Relaxed structures from a DFT study of Si on N's site in ScAl7N8 (Cm)

They can include metastable forms and reference structures, such as a clean host or a free molecule. Learned potentials proposed many of the starting structures, and made any amorphous part.

A periodic cell (Al28N31Sc4Si, charge +2, net moment 3 μB), relaxed in DD-RSH-CAM:
64
Lattice="-5.0116 6.3218 5.4805 5.0116 6.3218 -5.4805 -5.0257 6.3218 -5.484" pbc="T T T"
Al 0.052 11.041 -8.154
N -0.631 9.467 -7.401
Al -2.512 9.44 -7.28
Al -2.427 12.642 -7.315
N -0.527 12.642 -7.306
Al -0.808 6.32 -5.457
Si 1.722 6.32 -5.47
Sc 0.022 9.44 -5.477
Al -4.976 9.518 -5.48
N -3.063 9.482 -5.478
N 2.099 9.523 -5.475
Sc -5.001 12.642 -5.487
N -2.938 12.642 -5.5
Al -4.976 15.766 -5.48
N -3.063 15.802 -5.478
Al -2.453 11.052 -4.614
Al -2.453 14.232 -4.614
N -0.702 7.854 -4.453
N -5.491 8.009 -4.475
Al -2.573 7.978 -4.463
N -5.605 10.979 -4.504
N -0.579 11.13 -4.525
N -5.605 14.305 -4.504
N -5.492 17.275 -4.475
Al 2.739 8.242 -4.331
N -3.069 11.026 -2.797
Al 0.049 11.041 -2.774
N -3.069 14.258 -2.797
N -3.083 4.716 -2.668
N 1.95 4.714 -2.684
Al 0.021 4.761 -2.735
Al -4.959 7.921 -2.673
N -3.083 7.924 -2.668
Al 0.021 7.879 -2.735
N 1.95 7.926 -2.684
Al -4.997 11.046 -2.748
Al -4.997 14.238 -2.748
Al -2.351 12.642 -2.247
N -0.538 12.642 -1.974
N -0.602 6.32 -1.93
N -5.643 9.495 -1.921
Al -7.543 12.642 -1.945
N -5.633 12.642 -1.872
Al -2.409 3.148 -1.821
N -0.511 3.155 -1.829
Al -2.488 6.32 -1.83
Al -7.524 9.522 -1.8
Al -2.409 9.493 -1.821
N -0.511 9.485 -1.829
Al -4.989 6.32 0.022
N -3.038 6.32 0.006
N -2.913 9.44 0.006
Sc -4.989 9.522 0.004
Sc -10.014 12.642 -0.013
N -7.86 12.642 -0.008
Al -2.45 4.779 0.921
Al -2.45 7.862 0.921
N -5.591 7.832 0.956
Al -7.585 10.984 1.018
N -5.713 11.108 1.027
Al -2.272 10.72 1.15
N -3.077 4.733 2.722
Al -4.963 7.921 2.706
N -3.077 7.907 2.722

A periodic cell (Al28N31Sc4Si, charge -3), relaxed in DD-RSH-CAM:
64
Lattice="-5.0116 6.3218 5.4805 5.0116 6.3218 -5.4805 -5.0257 6.3218 -5.484" pbc="T T T"
Al 0.054 10.997 -8.122
N -0.635 9.431 -7.363
Al -2.438 12.633 -7.374
Al -2.511 9.434 -7.305
N -0.535 12.633 -7.312
Sc 0.084 9.254 -5.462
Al -4.983 9.51 -5.451
N -3.08 9.469 -5.511
N 2.154 9.578 -5.463
Sc -4.938 12.633 -5.463
N -2.88 12.633 -5.527
Al -4.983 15.755 -5.452
N -3.08 15.796 -5.512
Al -0.411 6.311 -5.444
Al -2.405 11.005 -4.652
Al -2.405 14.261 -4.652
N -0.533 11.068 -4.597
Al -2.703 7.874 -4.502
Al 2.734 8.12 -4.455
N -5.574 11.011 -4.482
N -5.573 14.255 -4.482
N -0.862 7.822 -4.388
N -5.429 8.09 -4.387
N -5.428 17.175 -4.387
N -3.049 10.999 -2.891
N -3.049 14.267 -2.891
Al 0.061 11.025 -2.823
N 1.933 4.687 -2.689
Al -0.006 4.755 -2.746
Al -0.006 7.867 -2.746
N 1.933 7.935 -2.689
Al -4.972 11.072 -2.685
Al -4.972 14.194 -2.685
N -3.093 4.71 -2.617
Al -4.958 7.946 -2.641
N -3.093 7.912 -2.617
Al -2.349 12.633 -2.195
N -0.491 12.633 -2.156
N -0.597 6.311 -1.887
N -5.646 9.513 -1.883
N -5.747 12.633 -1.902
Al -2.411 3.099 -1.804
N -0.51 3.14 -1.832
Al -2.491 6.311 -1.805
Al -7.522 9.51 -1.824
Al -2.411 9.524 -1.804
N -0.51 9.482 -1.833
Al -7.622 12.633 -1.836
Si -3.137 12.632 -0.084
Sc -0.474 12.633 -0.057
Al -4.979 6.311 0.015
N -3.029 6.311 0.032
N -2.857 9.365 0.017
Sc -4.927 9.691 0.018
N -8.115 12.633 -0.016
Al -2.424 4.77 0.944
N -5.544 7.877 0.883
Al -2.424 7.851 0.944
Al -2.277 10.824 1.026
Al -7.714 11.07 0.979
N -5.874 11.122 1.093
N -3.079 4.718 2.717
Al -4.951 7.919 2.657
N -3.079 7.904 2.717

A periodic cell (Al28N31Sc4Si, charge +3), relaxed in DD-RSH-CAM:
64
Lattice="-5.0116 6.3218 5.4805 5.0116 6.3218 -5.4805 -5.0257 6.3218 -5.484" pbc="T T T"
Al 0.045 11.021 -8.161
N -0.625 9.448 -7.404
Al -2.506 9.455 -7.34
Al -2.414 12.636 -7.269
N -0.508 12.612 -7.285
Al -4.926 9.57 -5.556
N -2.844 6.352 -5.468
N 2.138 9.197 -5.451
Sc -0.04 9.42 -5.484
N -2.983 9.509 -5.499
Sc -5.028 12.625 -5.475
N -2.961 12.62 -5.478
Al -5.005 15.757 -5.475
Si 1.629 7.194 -5.385
N -3.094 15.82 -5.431
N 0.049 7.548 -4.616
Al -2.436 11.081 -4.569
Al -2.461 14.216 -4.618
Al -3.115 7.967 -4.487
N -5.668 10.911 -4.53
N -0.556 11.109 -4.517
N -5.638 14.295 -4.523
N -5.531 17.281 -4.482
N -5.139 8.038 -4.423
Al 3.097 8.299 -4.018
N -3.095 14.276 -2.859
Al 0.028 4.767 -2.764
Al -5.023 11.018 -2.767
N -3.107 11.015 -2.786
Al 0.001 11.052 -2.755
Al -5.011 14.225 -2.773
N 1.944 4.75 -2.704
Al 0.169 7.837 -2.718
N -3.083 4.704 -2.632
N -2.997 7.908 -2.639
Al -4.854 7.88 -2.522
N 2.047 7.96 -2.527
Al -2.562 12.663 -2.087
Al -7.562 12.66 -1.988
Al -2.408 3.096 -1.863
N -0.572 6.319 -1.941
N -5.669 9.46 -1.95
N -0.496 9.452 -1.868
N -5.682 12.607 -1.923
N -0.671 12.634 -1.95
N -0.514 3.154 -1.847
Al -2.44 6.296 -1.818
Al -2.384 9.507 -1.827
Al -7.558 9.559 -1.716
Al -4.977 6.3 0.038
N -3.029 6.29 0.01
Sc -4.999 9.52 -0.002
N -2.921 9.536 -0.005
Al -5.865 12.573 -0.045
Sc -0.045 12.604 -0.033
Al -2.496 4.74 0.949
N -5.587 7.821 0.931
Al -2.474 7.906 0.919
N -5.725 11.089 1.004
Al -2.336 10.907 1.099
Al -7.588 10.971 1.055
N -3.119 4.733 2.738
Al -5.019 7.89 2.7
N -3.124 7.913 2.713
